Relaxed point defects in CuGe12Si16P3 (P1)

Each is one defect in a periodic cell, named by the atoms that it adds and removes. Nearby atoms may have rearranged, and its site needn't be the most stable one. Unless it was free, the lattice is the bulk crystal's, which may come from another functional.

One interstitial Cu atom (Cu3Ge24P6Si32, charge -1), loosely relaxed in r2SCAN:
65
Lattice="-3.3647 9.7083 0.0005 -5.6036 1.1777 10.145 7.8337 1.1761 10.1457" pbc="T T T"
Ge -1.201 5.768 3.006
Ge -1.224 8.184 3.469
Si -3.514 8.887 3.64
Si -0.092 1.488 4.023
Ge -2.364 2.225 4.279
Si -2.336 4.6 4.771
Ge 2.121 5.416 4.926
Si -4.573 7.761 5.4
Si -0.097 8.529 5.574
Si -3.454 1.038 6.078
Si 3.218 1.098 6.05
Ge 0.948 1.82 6.144
Ge 0.944 4.191 6.67
Si -1.287 5.013 6.842
Ge -1.3 7.389 7.328
Si -3.575 8.194 7.475
Ge 4.405 1.367 8.118
Ge -3.336 10.466 8.128
Ge -2.302 1.441 8.163
Ge -2.376 3.835 8.623
Ge 4.377 3.769 8.636
Ge 2.052 4.589 8.815
Ge -4.698 4.675 8.832
Ge 2.136 6.997 9.257
Ge -4.75 7.093 9.26
P -7.092 7.847 9.432
P -0.132 7.809 9.437
Cu 4.175 8.804 9.66
P -0.156 10.049 9.905
P -6.788 10.242 10.018
Cu 1.158 1.174 10.128
Cu -5.565 1.333 10.169
P 0.988 3.395 10.528
P -5.738 3.477 10.563
Si -1.149 4.266 10.641
Si 5.545 4.241 10.694
Si 5.452 6.544 11.11
Si -1.269 6.61 11.082
Si -3.501 7.441 11.305
Si 3.234 7.358 11.392
Si -3.364 9.74 11.711
Si 3.306 9.706 11.728
Si 1.064 10.382 11.838
Si -5.564 10.492 11.873
Si 4.333 3.01 12.294
Si -2.348 3.071 12.297
Si 2.098 3.818 12.473
Si -4.581 3.874 12.483
Si 2.126 6.104 13.016
Si -4.543 6.165 12.974
Ge -0.114 6.955 13.175
Ge -0.142 9.345 13.653
Si -2.434 10.045 13.816
Si 0.98 2.65 14.174
Ge -1.282 3.445 14.421
Si -1.25 5.766 14.917
Ge 3.259 6.589 15.068
Si -3.487 8.929 15.575
Si 1.031 9.634 15.716
Ge 2.133 2.993 16.232
Ge 2.105 5.345 16.815
Si -0.157 6.054 16.924
Ge -0.134 8.367 17.402
Si -2.357 9.326 17.58
Ge -2.199 11.679 18.196

One interstitial Cu atom (Cu3Ge24P6Si32, charge -3), loosely relaxed in r2SCAN:
65
Lattice="-3.3647 9.7083 0.0005 -5.6036 1.1777 10.145 7.8337 1.1761 10.1457" pbc="T T T"
Ge -1.246 5.78 2.964
Ge -1.267 8.193 3.482
Si -3.571 8.873 3.659
Si -0.148 1.488 4.01
Ge -2.424 2.26 4.287
Si -2.354 4.609 4.753
Si -4.608 7.742 5.422
Si -0.125 8.517 5.557
Ge 1.029 1.891 6.042
Si 3.273 1.084 6.053
Ge 0.95 4.236 6.663
Si -1.297 5.02 6.76
Ge -1.259 7.312 7.287
Si -3.517 8.165 7.428
Si 3.158 8.116 7.473
Ge -3.268 10.504 7.961
Ge -2.275 1.518 8.086
Ge 4.416 1.358 8.18
Ge 4.353 3.764 8.627
Ge -2.344 3.888 8.589
Ge -4.696 4.638 8.823
Ge 2.021 4.613 8.839
Ge -4.689 7.052 9.244
Ge 2.037 7.016 9.282
P -7.018 7.701 9.373
P -0.217 7.876 9.443
Cu -4.456 9.538 9.867
P -6.697 10.235 9.994
P -0.141 10.18 10.032
Cu -2.305 10.85 10.123
Cu -8.887 10.881 10.147
P -5.74 3.392 10.525
P 0.942 3.39 10.537
Si 5.54 4.195 10.671
Si -1.178 4.309 10.66
Si 5.432 6.502 11.035
Si -1.265 6.632 11.081
Si -3.505 7.437 11.338
Si 3.235 7.389 11.325
Si 3.354 9.705 11.688
Si -3.352 9.737 11.877
Si 1.123 10.424 11.868
Si -5.589 10.545 11.95
Si 4.351 2.992 12.296
Si -2.371 3.106 12.312
Si -4.627 3.85 12.458
Si 2.118 3.822 12.455
Si -4.588 6.148 12.968
Si 2.146 6.127 12.965
Ge -0.106 6.951 13.153
Ge -0.077 9.345 13.672
Si -2.352 10.085 13.902
Si 1.013 2.692 14.193
Ge -1.26 3.463 14.421
Si -1.231 5.792 14.915
Ge -3.476 6.617 15.047
Ge 3.23 6.572 15.059
Si -3.504 8.953 15.578
Si 1.009 9.653 15.787
Si 4.336 2.243 16.228
Ge 2.066 2.975 16.308
Ge 2.06 5.346 16.819
Si -0.196 6.097 16.943
Ge -0.221 8.385 17.444
Ge -2.188 11.569 18.297

One interstitial Cu atom (Cu3Ge24P6Si32, charge -2, atomic moments summing to 0.4 μB), loosely relaxed in r2SCAN:
65
Lattice="-3.3647 9.7083 0.0005 -5.6036 1.1777 10.145 7.8337 1.1761 10.1457" pbc="T T T"
Ge -1.244 5.784 2.964
Ge -1.274 8.195 3.478
Si -3.574 8.873 3.655
Si -0.137 1.483 4.01
Ge -2.405 2.248 4.285
Si -2.357 4.607 4.749
Si -4.608 7.742 5.419
Si -0.12 8.531 5.553
Si 3.265 1.093 6.047
Ge 1.024 1.896 6.049
Ge 0.947 4.241 6.663
Si -1.299 5.036 6.78
Ge -1.277 7.352 7.303
Si -3.542 8.185 7.442
Si 3.169 8.117 7.469
Ge -3.288 10.518 7.962
Ge -2.289 1.529 8.093
Ge 4.417 1.35 8.161
Ge 4.358 3.757 8.632
Ge -2.359 3.897 8.597
Ge -4.703 4.644 8.829
Ge 2.031 4.602 8.835
Ge -4.694 7.053 9.247
Ge 2.074 7.007 9.279
P -7.013 7.711 9.373
P -0.185 7.844 9.442
Cu -4.464 9.563 9.879
P -0.162 10.105 9.99
P -6.703 10.212 9.99
Cu -2.301 10.834 10.119
Cu -8.884 10.875 10.144
P -5.735 3.388 10.526
P 0.951 3.378 10.529
Si 5.55 4.2 10.674
Si -1.173 4.297 10.654
Si 5.437 6.505 11.037
Si -1.271 6.634 11.082
Si -3.512 7.445 11.337
Si 3.246 7.388 11.33
Si 3.346 9.705 11.684
Si -3.354 9.742 11.886
Si 1.106 10.409 11.86
Si -5.589 10.546 11.957
Si 4.35 2.997 12.299
Si -2.371 3.111 12.324
Si 2.115 3.826 12.452
Si -4.627 3.854 12.461
Si 2.148 6.128 12.964
Si -4.59 6.151 12.971
Ge -0.101 6.958 13.16
Ge -0.092 9.348 13.669
Si -2.359 10.093 13.908
Si 1.016 2.698 14.192
Ge -1.254 3.464 14.42
Si -1.23 5.789 14.916
Ge -3.474 6.617 15.045
Ge 3.227 6.572 15.059
Si -3.506 8.949 15.58
Si 1.009 9.648 15.776
Si 4.334 2.243 16.223
Ge 2.068 2.98 16.307
Ge 2.068 5.345 16.824
Si -0.185 6.09 16.948
Ge -0.215 8.381 17.444
Ge -2.185 11.569 18.293

One interstitial Ge atom (Cu2Ge25P6Si32, charge +2), loosely relaxed in r2SCAN:
65
Lattice="-3.3647 9.7083 0.0005 -5.6036 1.1777 10.145 7.8337 1.1761 10.1457" pbc="T T T"
Si -2.369 5.447 0.955
Ge -1.213 5.789 3.022
Ge -1.253 8.172 3.487
Si -3.519 8.929 3.694
Si -0.142 1.529 4.027
Ge -2.391 2.294 4.283
Si -2.353 4.64 4.789
Ge 2.123 5.427 4.928
Si -4.606 7.78 5.421
Si -0.122 8.497 5.573
Si 3.13 1.068 5.956
Si -3.474 1.104 6.057
Ge 0.907 1.84 6.126
Ge 0.951 4.199 6.664
Si -1.274 4.991 6.846
Ge -1.298 7.354 7.333
Si 3.178 8.131 7.48
Si -3.541 8.185 7.462
Ge 4.269 1.415 8.012
Ge -2.271 1.396 8.104
Ge -3.305 10.451 8.121
Ge -2.334 3.785 8.628
Ge 4.308 3.845 8.591
Ge -4.632 4.619 8.793
Ge 1.996 4.626 8.824
Ge -4.571 7.006 9.268
Ge 2.074 7.024 9.268
P -6.827 7.774 9.449
P -0.169 7.83 9.453
P -6.729 9.985 9.903
P -0.218 10.059 9.922
Cu 1.115 1.201 10.138
Ge 5.911 1.673 10.142
Cu -8.739 10.765 10.127
P 0.977 3.409 10.542
P -5.703 3.497 10.557
Si -1.148 4.268 10.646
Si 5.519 4.277 10.653
Si -1.26 6.605 11.102
Si -3.466 7.425 11.347
Si 3.232 7.387 11.319
Si -3.367 9.73 11.714
Si 3.253 9.654 11.833
Si -5.592 10.402 11.874
Si 0.971 10.395 11.955
Si -2.352 3.053 12.277
Si 4.299 3.075 12.341
Si -4.569 3.867 12.513
Si 2.077 3.879 12.485
Si -4.559 6.167 12.982
Si 2.15 6.168 13
Ge -0.105 6.951 13.172
Ge -0.223 9.313 13.725
Si -2.475 10.07 13.836
Si 0.988 2.669 14.194
Ge -1.267 3.432 14.419
Si -1.249 5.783 14.916
Ge 3.247 6.627 15.068
Si -3.506 8.942 15.584
Si 1.017 9.712 15.737
Ge 2.124 3.075 16.244
Ge 2.068 5.418 16.819
Si -0.172 6.189 16.973
Ge -0.15 8.551 17.49
Ge -2.293 11.617 18.069

One interstitial Ge atom (Cu2Ge25P6Si32, charge -2), loosely relaxed in r2SCAN:
65
Lattice="-3.3647 9.7083 0.0005 -5.6036 1.1777 10.145 7.8337 1.1761 10.1457" pbc="T T T"
Si -2.224 5.43 1.057
Ge -1.138 5.756 3.152
Ge -1.229 8.153 3.557
Si -3.509 8.916 3.675
Si -0.094 1.515 4.074
Ge -2.372 2.249 4.284
Si -2.393 4.55 4.779
Si -4.609 7.797 5.387
Si -0.087 8.534 5.656
Si 3.242 1.124 6.115
Ge 0.973 1.868 6.179
Ge 0.943 4.246 6.728
Si -1.35 4.921 6.805
Ge -1.481 7.273 7.189
Si -3.629 8.212 7.454
Ge -2.316 1.377 8.13
Ge 4.457 1.543 8.131
Ge -3.324 10.465 8.14
Ge -2.357 3.771 8.674
Ge 4.353 3.924 8.67
Ge -4.655 4.623 8.861
Ge 1.996 4.782 8.888
P -0.539 6.604 9.15
Ge -4.602 7.038 9.292
Ge 2.539 7.134 9.277
P -6.838 7.819 9.473
P -6.87 10.042 9.946
P -0.106 10.347 9.916
Cu 1.122 1.246 10.147
Cu -5.561 1.178 10.151
Ge 0.652 8.221 10.346
P -5.705 3.397 10.567
P 0.967 3.461 10.575
Si 5.605 4.289 10.689
Si -1.235 4.125 10.773
Si -1.486 6.407 11.146
Si -3.555 7.435 11.402
Si 3.447 7.425 11.417
Si -3.376 9.747 11.702
Si 3.348 9.75 11.738
Si -5.634 10.314 11.887
Si 1.107 10.505 11.856
Si 4.38 3.101 12.335
Si -2.391 2.922 12.376
Si -4.582 3.845 12.51
Si 2.121 3.882 12.497
Si 2.158 6.189 12.95
Si -4.531 6.136 13.074
Ge -0.124 6.984 13.081
Ge -0.162 9.391 13.594
Si -2.453 10.086 13.816
Si 1.007 2.688 14.195
Ge -1.257 3.436 14.469
Si -1.19 5.81 14.962
Ge -3.428 6.602 15.135
Ge 3.223 6.621 15.055
Si -3.466 8.957 15.601
Si 1.045 9.736 15.645
Si 4.342 2.278 16.202
Ge 2.09 3.046 16.291
Ge 2.095 5.413 16.845
Si -0.135 6.208 17.035
Ge -0.065 8.585 17.413
Si -2.274 9.434 17.546
Ge -2.188 11.692 18.269

One interstitial Ge atom (Cu2Ge25P6Si32, charge -4), loosely relaxed in r2SCAN:
65
Lattice="-3.3647 9.7083 0.0005 -5.6036 1.1777 10.145 7.8337 1.1761 10.1457" pbc="T T T"
Cu -0.012 0.03 0.024
Ge -1.237 5.68 2.96
Ge -1.253 8.07 3.555
Si -3.532 8.844 3.694
Si -0.013 1.46 3.996
Ge -2.355 2.152 4.293
Si -2.381 4.486 4.667
Ge 2.104 5.372 4.904
Si -4.594 7.733 5.445
Si -0.116 8.454 5.649
Si -3.44 1.054 6.13
Ge 0.965 1.77 6.182
Si 3.26 1.001 6.278
Si -1.327 4.923 6.626
Ge 0.913 4.149 6.651
Ge -1.257 7.167 7.334
Si -3.488 8.108 7.464
Si 3.162 8.155 7.489
Ge -2.254 1.393 8.201
Ge -3.283 10.382 8.192
Ge 4.385 1.363 8.348
Ge -2.339 3.832 8.47
Ge 4.288 3.802 8.617
Ge -4.699 4.622 8.807
Ge 1.977 4.67 8.803
Ge -4.652 7.026 9.252
Ge 1.999 7.066 9.273
P -6.922 7.863 9.446
P -0.239 7.936 9.429
P -6.839 10.239 10.062
Cu 1.161 1.223 10.201
P -0.097 10.159 10.189
P -5.906 3.447 10.455
P 0.958 3.44 10.515
Si -1.125 4.389 10.483
Si 5.442 4.3 10.615
Si 5.417 6.611 11.031
Si -1.267 6.664 11.038
Si -2.728 2.969 11.335
Si 3.199 7.445 11.317
Si -3.499 7.452 11.32
Si -3.393 9.765 11.74
Si 3.323 9.744 11.757
Si -5.622 10.414 11.993
Si 1.125 10.491 12.007
Si 4.338 3.068 12.325
Si -4.651 3.826 12.333
Si 2.087 3.849 12.479
Si -4.546 6.103 12.927
Si 2.131 6.155 12.961
Ge -0.12 6.98 13.136
Ge -2.848 2.527 13.731
Ge -0.136 9.375 13.726
Si -2.447 10.04 13.85
Si 1.081 2.635 14.24
Ge -1.008 3.497 14.889
Si -1.21 5.855 14.964
Ge 3.24 6.567 15.039
Si -3.501 8.902 15.596
Si 1.012 9.654 15.802
Ge 2.126 2.963 16.339
Ge 2.063 5.358 16.8
Si -0.174 6.174 17.013
Ge -0.176 8.491 17.54
Ge -2.225 11.609 18.31

One interstitial Si atom (Cu2Ge24P6Si33, charge +2), loosely relaxed in r2SCAN:
65
Lattice="-3.3647 9.7083 0.0005 -5.6036 1.1777 10.145 7.8337 1.1761 10.1457" pbc="T T T"
Si -2.374 5.375 1
Ge -1.185 5.774 3.039
Ge -1.227 8.169 3.493
Si -3.488 8.911 3.646
Si -0.089 1.503 4.033
Ge -2.352 2.245 4.277
Si -2.332 4.601 4.792
Ge 2.122 5.39 4.919
Si -4.571 7.763 5.384
Si -0.091 8.513 5.582
Si -3.451 1.064 6.054
Si 3.212 1.082 6.05
Ge 0.945 1.803 6.161
Ge 0.957 4.17 6.672
Si -1.266 4.986 6.859
Ge -1.291 7.362 7.332
Si 3.197 8.122 7.428
Si -3.554 8.178 7.456
Ge -2.292 1.433 8.115
Ge 4.329 1.404 8.148
Ge -3.336 10.431 8.144
Ge -2.356 3.818 8.644
Ge 4.362 3.8 8.647
Ge 2.037 4.578 8.822
Ge -4.662 4.655 8.832
Ge -4.673 7.059 9.249
Ge 2.085 6.993 9.266
P -7.02 7.826 9.446
P -0.162 7.816 9.446
Si 4.244 8.951 9.62
P -6.804 10.134 9.946
P -0.191 10.05 9.922
Cu 1.14 1.202 10.128
Cu -5.588 1.346 10.125
P 0.985 3.4 10.55
P -5.723 3.496 10.572
Si 5.549 4.241 10.68
Si -1.142 4.268 10.658
Si -1.262 6.608 11.091
Si -3.484 7.437 11.296
Si 3.215 7.312 11.39
Si -3.383 9.738 11.691
Si 3.267 9.659 11.77
Si 1.042 10.401 11.832
Si -5.599 10.451 11.889
Si 4.345 3.031 12.306
Si -2.354 3.072 12.304
Si 2.106 3.813 12.481
Si -4.575 3.882 12.5
Si -4.539 6.173 12.965
Si 2.12 6.084 13.051
Ge -0.107 6.942 13.176
Ge -0.143 9.33 13.643
Si -2.427 10.048 13.797
Si 0.991 2.64 14.176
Ge -1.259 3.423 14.432
Si -1.246 5.765 14.92
Ge 3.271 6.595 15.08
Si -3.502 8.904 15.527
Si 1.044 9.675 15.692
Ge 2.16 3.05 16.217
Ge 2.104 5.388 16.837
Si -0.155 6.095 16.962
Ge -0.142 8.45 17.396
Ge -2.305 11.676 18.078

One interstitial Si atom (Cu2Ge24P6Si33, charge -2), loosely relaxed in r2SCAN:
65
Lattice="-3.3647 9.7083 0.0005 -5.6036 1.1777 10.145 7.8337 1.1761 10.1457" pbc="T T T"
Si -2.222 5.428 1.053
Ge -1.141 5.753 3.151
Ge -1.232 8.152 3.559
Si -3.509 8.921 3.69
Si -0.097 1.521 4.081
Ge -2.379 2.242 4.279
Si -2.4 4.545 4.776
Si -4.62 7.795 5.389
Si -0.086 8.535 5.655
Si 3.24 1.128 6.103
Ge 0.973 1.875 6.187
Ge 0.951 4.256 6.743
Si -1.349 4.915 6.797
Ge -1.49 7.267 7.17
Si -3.634 8.209 7.451
Ge -2.308 1.373 8.13
Ge 4.456 1.539 8.12
Ge -3.315 10.459 8.145
Ge -2.353 3.769 8.672
Ge 4.348 3.92 8.68
Ge -4.653 4.621 8.862
Ge 2.004 4.814 8.903
P -0.536 6.677 9.158
Ge -4.599 7.037 9.297
Ge 2.492 7.19 9.313
P -6.837 7.819 9.473
P -6.869 10.042 9.949
P -0.09 10.309 9.912
Cu 1.138 1.24 10.152
Cu -8.922 10.884 10.154
Si 0.595 8.237 10.275
P -5.701 3.393 10.57
P 0.973 3.463 10.567
Si 5.61 4.283 10.692
Si -1.231 4.127 10.77
Si -1.482 6.412 11.143
Si -3.554 7.435 11.41
Si 3.456 7.429 11.428
Si -3.375 9.747 11.705
Si 3.363 9.749 11.75
Si 1.113 10.466 11.85
Si -5.634 10.315 11.889
Si 4.385 3.073 12.322
Si -2.391 2.926 12.372
Si -4.583 3.845 12.514
Si 2.13 3.871 12.491
Si 2.169 6.181 12.947
Si -4.533 6.137 13.08
Ge -0.108 6.992 13.051
Ge -0.165 9.385 13.594
Si -2.455 10.081 13.821
Si 1.012 2.684 14.192
Ge -1.25 3.44 14.461
Si -1.18 5.817 14.954
Ge -3.424 6.601 15.138
Ge 3.218 6.619 15.058
Si -3.465 8.954 15.61
Si 1.031 9.727 15.651
Si 4.342 2.274 16.204
Ge 2.093 3.047 16.289
Ge 2.093 5.411 16.849
Si -0.141 6.198 17.037
Ge -0.078 8.575 17.421
Si -2.283 9.438 17.561
Ge -2.185 11.7 18.268

One interstitial Si atom (Cu2Ge24P6Si33, charge -4), loosely relaxed in r2SCAN:
65
Lattice="-3.3647 9.7083 0.0005 -5.6036 1.1777 10.145 7.8337 1.1761 10.1457" pbc="T T T"
Ge -1.283 5.736 2.923
Ge -1.283 8.166 3.36
Si -3.577 8.857 3.628
Si -0.135 1.465 4.002
Ge -2.414 2.232 4.284
Si -2.309 4.591 4.789
Ge 2.055 5.397 4.858
Si -4.597 7.738 5.422
Si -0.095 8.458 5.403
Si 3.233 1.003 6.018
Si -3.461 1.079 6.096
Ge 0.996 1.822 6.077
Ge 0.951 4.182 6.653
Si -1.289 4.927 6.83
Ge -1.136 7.252 7.135
Si -3.306 8.209 7.296
Si 3.072 8.126 7.407
Ge 4.389 1.322 8.13
Ge -2.195 1.575 8.061
Ge -3.249 10.466 8.065
Ge 4.328 3.72 8.645
Ge -2.532 3.965 8.651
Ge 2.02 4.593 8.826
Ge -5.312 5.072 8.912
Ge -4.1 7.197 9.237
Ge 2.008 7.011 9.258
P -0.233 7.832 9.455
P -6.729 10.321 9.85
P -0.119 10.092 9.995
P -5.984 8.312 10.119
Cu -8.91 10.876 10.084
Cu -2.214 10.872 10.123
P -5.816 3.395 10.532
P 0.985 3.369 10.543
Si -1.141 4.267 10.622
Si 5.407 3.992 10.778
Si 5.158 6.266 11.195
Si -1.086 6.547 11.202
Si -3.248 7.386 11.418
Si 3.102 7.363 11.367
Si -3.359 9.715 11.702
Si 3.362 9.683 11.655
Si -5.596 10.497 11.81
Si 1.111 10.278 11.863
Si -2.348 3.08 12.276
Si 4.28 2.821 12.384
Si -4.625 3.825 12.433
Si 2.114 3.79 12.483
Si -4.602 6.135 12.89
Si 2.148 6.083 13.056
Ge -0.063 6.842 13.309
Ge -0.092 9.263 13.672
Si -2.374 10.046 13.782
Si 1.018 2.647 14.205
Ge -1.273 3.364 14.402
Si -1.349 5.67 14.902
Ge 3.275 6.558 15.097
Si -3.5 8.93 15.473
Si 1.012 9.67 15.781
Ge 2.095 2.994 16.315
Ge 1.99 5.392 16.815
Si -0.309 6.057 16.895
Ge -0.346 8.397 17.323
Ge -2.224 11.56 18.245
Si 0.645 7.875 19.378

One interstitial Si atom (Cu2Ge24P6Si33, charge +1, atomic moments summing to 0.5 μB), loosely relaxed in r2SCAN:
65
Lattice="-3.3647 9.7083 0.0005 -5.6036 1.1777 10.145 7.8337 1.1761 10.1457" pbc="T T T"
Ge -1.201 5.78 3.016
Ge -1.229 8.181 3.487
Si -3.5 8.904 3.643
Si -0.097 1.499 4.03
Ge -2.361 2.239 4.287
Si -2.34 4.606 4.782
Ge 2.118 5.399 4.917
Si -4.578 7.759 5.384
Si -0.095 8.522 5.576
Si -3.447 1.051 6.078
Si 3.214 1.089 6.05
Ge 0.944 1.808 6.153
Ge 0.951 4.175 6.668
Si -1.271 5.007 6.846
Ge -1.296 7.378 7.327
Si 3.206 8.1 7.442
Si -3.562 8.181 7.456
Ge 4.342 1.386 8.149
Ge -2.283 1.458 8.138
Ge -3.332 10.439 8.134
Ge -2.355 3.842 8.631
Ge 4.352 3.784 8.647
Ge 2.026 4.582 8.824
Ge -4.67 4.662 8.826
Ge -4.674 7.06 9.246
Ge 2.066 6.995 9.262
P -7.018 7.801 9.412
P -0.188 7.803 9.446
Si 4.342 8.934 9.608
P -0.195 10.042 9.922
P -6.734 10.214 10.007
Cu 1.134 1.186 10.128
Cu -5.549 1.336 10.126
P 0.975 3.391 10.545
P -5.726 3.491 10.564
Si 5.542 4.229 10.682
Si -1.149 4.277 10.657
Si 5.458 6.532 11.114
Si -1.28 6.615 11.096
Si -3.504 7.442 11.305
Si 3.223 7.322 11.363
Si -3.377 9.741 11.708
Si 3.278 9.669 11.751
Si 1.047 10.395 11.834
Si -5.573 10.504 11.925
Si 4.341 3.019 12.308
Si -2.349 3.098 12.324
Si 2.1 3.813 12.478
Si -4.585 3.881 12.5
Si 2.121 6.092 13.031
Si -4.557 6.171 12.971
Ge -0.108 6.945 13.176
Ge -0.138 9.335 13.65
Si -2.426 10.045 13.809
Si 0.989 2.641 14.178
Ge -1.26 3.439 14.438
Si -1.249 5.767 14.915
Ge 3.258 6.59 15.073
Si -3.504 8.912 15.545
Si 1.036 9.654 15.711
Ge 2.162 3.038 16.22
Ge 2.094 5.378 16.832
Si -0.172 6.064 16.948
Ge -0.142 8.386 17.394
Ge -2.285 11.655 18.086

One interstitial P atom (Cu2Ge24P7Si32, charge +1), loosely relaxed in r2SCAN:
65
Lattice="-3.3647 9.7083 0.0005 -5.6036 1.1777 10.145 7.8337 1.1761 10.1457" pbc="T T T"
Ge -1.177 5.797 2.985
Ge -1.227 8.191 3.485
Si -3.496 8.93 3.621
Si -0.079 1.519 4.046
Ge -2.345 2.252 4.298
Si -2.31 4.628 4.762
Si -4.562 7.764 5.373
Si -0.055 8.55 5.568
Si -3.438 1.055 6.082
Si 3.245 1.11 6.07
Ge 0.962 1.822 6.178
Ge 0.986 4.197 6.68
Si -1.223 5.052 6.813
Ge -1.238 7.409 7.311
Si -3.506 8.189 7.429
Ge -2.255 1.474 8.123
Ge 4.386 1.388 8.184
Ge -3.316 10.427 8.153
Ge -2.262 3.852 8.587
Ge 4.369 3.788 8.66
Ge -4.59 4.613 8.805
Ge 2.052 4.599 8.845
Ge -4.545 6.979 9.208
Ge 2.139 7.006 9.26
P -6.855 7.487 9.326
P -0.116 7.821 9.443
P -0.172 10.053 9.938
Cu 1.163 1.193 10.134
P -6.869 10.831 10.078
Cu 7.564 1.531 10.174
P 1.007 3.395 10.565
P -5.784 3.665 10.6
Si -1.118 4.277 10.655
Si 5.487 4.281 10.715
Si 5.458 6.548 11.091
Si -1.233 6.618 11.09
Si -3.458 7.438 11.299
Si 3.271 7.383 11.333
Si -3.385 9.744 11.675
Si 3.305 9.687 11.703
Si 1.07 10.419 11.846
Si -5.586 10.518 11.915
Si 4.341 3.029 12.333
Si -2.322 3.116 12.345
Si 2.121 3.846 12.51
Si -4.567 3.911 12.522
Si 2.17 6.144 12.997
Si -4.523 6.197 12.983
Ge -0.069 6.963 13.167
Ge -0.124 9.347 13.649
Si -2.422 10.059 13.784
Si 1.006 2.651 14.217
Ge -1.236 3.467 14.458
Si -1.212 5.787 14.912
Ge -3.445 6.603 15.076
Ge 3.282 6.593 15.062
Si -3.459 8.941 15.555
Si 1.052 9.657 15.724
Ge 2.164 3.007 16.296
Ge 2.126 5.361 16.828
Si -0.142 6.046 16.953
Ge -0.123 8.358 17.397
Si -2.35 9.261 17.597
Ge -2.234 11.549 18.183
P -0.468 10.406 19.903

One interstitial P atom (Cu2Ge24P7Si32, charge +3), loosely relaxed in r2SCAN:
65
Lattice="-3.3647 9.7083 0.0005 -5.6036 1.1777 10.145 7.8337 1.1761 10.1457" pbc="T T T"
Si -2.327 5.474 0.868
Ge -1.172 5.821 2.941
Ge -1.259 8.193 3.454
Si -3.518 8.924 3.598
Si -0.062 1.543 3.933
Ge -2.327 2.304 4.232
Si -2.309 4.656 4.697
Si -4.6 7.738 5.274
Si -0.056 8.589 5.48
P 1.149 2.028 5.867
Si 3.275 1.172 5.955
Ge 1.037 4.296 6.596
Si -1.237 5.006 6.759
Ge -1.177 7.393 7.233
Si -3.466 8.107 7.243
Ge -3.458 10.525 7.411
Ge -2.459 1.501 8.005
Ge 4.407 1.456 8.055
Ge 4.421 3.842 8.577
Ge -2.323 3.879 8.568
Ge 2.115 4.625 8.769
Ge -4.657 4.664 8.755
Ge 2.164 7.043 9.176
Ge -4.55 7.113 9.169
P -0.085 7.833 9.373
P -6.846 7.882 9.372
Ge -3.882 9.78 9.572
P -6.975 10.121 9.87
P -0.064 10.061 9.862
Cu 1.334 1.247 10.331
P -5.699 3.453 10.477
P 1.038 3.461 10.493
Si -1.103 4.302 10.582
Si 5.618 4.316 10.592
Si -1.185 6.638 11.04
Si -3.416 7.388 11.294
Si 3.298 7.462 11.253
Si 3.38 9.77 11.633
Si -5.7 10.465 11.823
Si 1.165 10.462 11.786
Si -3.446 9.688 11.873
Si -2.331 3.113 12.218
Si 4.415 3.101 12.226
Si -4.556 3.901 12.381
Si 2.179 3.914 12.415
Si -4.535 6.174 12.93
Si 2.218 6.193 12.891
Ge -0.018 7.01 13.095
Ge -0.056 9.395 13.561
Si -2.295 10.185 13.814
Si 1.035 2.774 14.114
Ge -1.226 3.528 14.328
Si -1.165 5.868 14.861
Ge 3.276 6.591 14.97
Ge -3.401 6.67 14.97
Si -3.443 9.006 15.486
Si 1.047 9.722 15.662
Si 4.296 2.302 16.074
Ge 2.06 3.058 16.211
Ge 2.118 5.41 16.749
Si -0.108 6.21 16.938
Ge -0.144 8.578 17.414
Si -2.392 9.402 17.531
Ge -2.226 11.673 18.17
Cu 2.206 2.426 20.182

One interstitial P atom (Cu2Ge24P7Si32, charge -1), loosely relaxed in r2SCAN:
65
Lattice="-3.3647 9.7083 0.0005 -5.6036 1.1777 10.145 7.8337 1.1761 10.1457" pbc="T T T"
Ge -1.184 5.794 2.993
Ge -1.237 8.204 3.444
Si -3.523 8.908 3.646
Si -0.099 1.508 4.031
Ge -2.363 2.25 4.281
Si -2.313 4.625 4.771
Si -4.561 7.765 5.398
Si -0.072 8.56 5.549
Si 3.208 1.121 6.044
Ge 0.941 1.845 6.144
Ge 0.981 4.22 6.67
Si -1.238 5.053 6.83
Ge -1.252 7.417 7.301
Si -3.516 8.195 7.449
Ge 4.401 1.389 8.102
Ge -2.275 1.455 8.083
Ge -3.322 10.455 8.132
Ge -2.28 3.831 8.587
Ge 4.375 3.782 8.644
Ge -4.615 4.567 8.82
Ge 2.064 4.627 8.822
Ge -4.528 6.945 9.208
Ge 2.147 7.035 9.272
P -6.845 7.375 9.29
P -0.116 7.839 9.43
P -0.155 10.078 9.91
P -6.829 10.74 10.042
Cu 1.155 1.191 10.131
Cu 7.677 1.411 10.159
P -8.036 8.99 10.202
P 1.009 3.414 10.529
P -5.777 3.57 10.602
Si -1.122 4.286 10.641
Si 5.495 4.263 10.714
Si -1.237 6.63 11.075
Si 5.452 6.553 11.104
Si -3.471 7.428 11.306
Si 3.265 7.417 11.345
Si -3.384 9.741 11.683
Si 3.313 9.741 11.723
Si 1.067 10.398 11.855
Si -5.572 10.55 11.897
Si 4.333 3.012 12.314
Si -2.324 3.137 12.344
Si -4.583 3.911 12.511
Si 2.115 3.865 12.471
Si -4.527 6.2 13.003
Si 2.162 6.16 12.987
Ge -0.088 6.961 13.171
Ge -0.15 9.352 13.632
Si -2.442 10.066 13.79
Si 0.999 2.671 14.156
Ge -1.247 3.478 14.445
Si -1.225 5.793 14.924
Ge 3.27 6.593 15.069
Ge -3.447 6.654 15.088
Si -3.446 8.994 15.612
Si 1.046 9.671 15.698
Si 4.353 2.245 16.196
Ge 2.097 2.987 16.242
Ge 2.112 5.34 16.817
Si -0.147 6.075 16.95
Ge -0.126 8.395 17.383
Si -2.327 9.369 17.657
Ge -2.201 11.684 18.236
